Relaxed crystal structures

CsNbTeO6 (P312), relaxed in r2SCAN:
{"group": "P312", "cell": {"a": 5.325, "c": 6.721}, "sites": [["Cs", "1a", 0, 0, 0], ["Nb", "1d", "1/3", "2/3", 0.5], ["Te", "1f", "2/3", "1/3", 0.5], ["O", "6l", 0.401, 0.0091, 0.6635]]}

YNbO4 (C2/c), relaxed in LDA:
{"group": "I2/c", "cell": {"a": 5.231, "b": 10.772, "c": 5.015, "beta": 94.97}, "sites": [["Y", "4e", 0, 0.6297, 0.25], ["Nb", "4e", 0, 0.1044, 0.25], ["O", "8f", 0.2446, 0.0303, 0.0334], ["O", "8f", 0.1598, 0.2121, 0.4981]]}

LiAc2NbO6 (P21/c), relaxed in r2SCAN:
{"group": "P2_1/n", "cell": {"a": 5.753, "b": 5.764, "c": 8.101, "beta": 89.99}, "sites": [["Ac", "4e", 0.0052, 0.0321, 0.2488], ["Li", "2c", 0, 0.5, 0], ["Nb", "2b", 0.5, 0, 0], ["O", "4e", 0.2967, 0.2745, 0.0398], ["O", "4e", 0.2726, 0.2948, 0.463], ["O", "4e", 0.9274, 0.4828, 0.2604]]}

Mg2AlNbO6 (R3), relaxed in LDA:
{"group": "R3", "cell": {"a": 5.003, "c": 13.674}, "sites": [["Nb", "3a", 0, 0, 0.146], ["Al", "3a", 0, 0, 0.8516], ["Mg", "3a", 0, 0, 0.3528], ["Mg", "3a", 0, 0, 0.6402], ["O", "9b", 0.3202, 0.0285, 0.2462], ["O", "9b", 0.6983, 0.9914, 0.7545]]}

Ca2AlNbO6 (R3), relaxed in r2SCAN:
{"group": "R3", "cell": {"a": 5.271, "c": 15.066}, "sites": [["Nb", "3a", 0, 0, 0.153], ["Al", "3a", 0, 0, 0.8456], ["Ca", "3a", 0, 0, 0.3608], ["Ca", "3a", 0, 0, 0.6332], ["O", "9b", 0.3273, 0.0611, 0.2402], ["O", "9b", 0.6875, 0.9555, 0.7599]]}
